Relaxed point defects in Pt2Te3 (R-3m)

Each is one defect in a periodic cell, named by the atoms that it adds and removes. Nearby atoms may have rearranged, and its site needn't be the most stable one. Unless it was free, the lattice is the bulk crystal's, which may come from another functional.

One Pt vacancy (Pt27Te42), relaxed in r2SCAN+rVV10:
69
Lattice="8.0236 6.9487 0 -10.0296 3.4743 0 -20.0591 4.6325 17.2176" pbc="T T T"
Te -4.022 2.313 1.323
Te 0.01 2.32 1.314
Te -6.019 5.786 1.304
Te -2.003 5.78 1.307
Te 2.014 5.803 1.33
Te -0.001 9.248 1.316
Te -4.006 9.259 1.297
Pt -10.036 3.472 2.661
Pt -6.035 3.48 2.674
Pt -2.011 3.469 2.669
Pt -4.014 6.947 2.658
Pt -0.015 6.941 2.684
Pt -8.017 6.957 2.674
Pt 4.013 6.954 2.678
Te -12.043 4.631 4.066
Te -8.044 4.64 4.06
Te -4.023 4.636 4.056
Te -10.041 8.095 4.076
Te -6.009 8.118 4.069
Te -2.026 8.111 4.061
Te 1.969 8.127 4.094
Te -8.01 2.297 6.626
Te -14.033 5.792 6.648
Te -6.025 5.81 6.609
Te -12.024 9.215 6.636
Te -7.992 9.283 6.642
Te -3.783 9.339 6.941
Te -9.981 5.47 7.032
Pt -4.036 6.908 7.846
Pt -16.054 6.956 7.828
Pt -10.026 10.42 7.839
Pt -12.011 6.934 7.871
Pt -8.014 7.002 7.851
Pt -5.99 10.42 7.87
Pt -18.118 8.151 9.222
Pt -12.085 11.596 9.234
Pt -16.057 4.647 9.293
Pt -12.001 4.623 9.306
Pt -14.052 8.087 9.305
Pt -10.03 8.122 9.325
Pt -6.01 8.108 9.325
Te -18.101 5.828 10.449
Te -14.024 5.768 10.487
Te -16.09 9.226 10.462
Te -12.05 9.309 10.469
Te -8.021 9.286 10.511
Te -10.043 5.813 10.594
Te -14.042 12.739 10.575
Te -24.066 6.955 13.165
Te -20.055 6.953 13.159
Te -16.043 6.952 13.152
Te -12.033 6.959 13.156
Te -18.052 10.427 13.166
Te -14.047 10.426 13.156
Te -10.033 10.432 13.159
Pt -26.082 8.113 14.548
Pt -14.049 8.113 14.549
Pt -20.061 11.588 14.549
Pt -22.065 8.116 14.551
Pt -18.051 8.112 14.552
Pt -16.048 11.588 14.554
Pt -12.042 11.584 14.551
Te -22.07 5.803 15.913
Te -18.062 5.798 15.909
Te -24.083 9.272 15.913
Te -20.064 9.274 15.912
Te -16.054 9.277 15.918
Te -22.076 12.745 15.915
Te -18.063 12.747 15.911
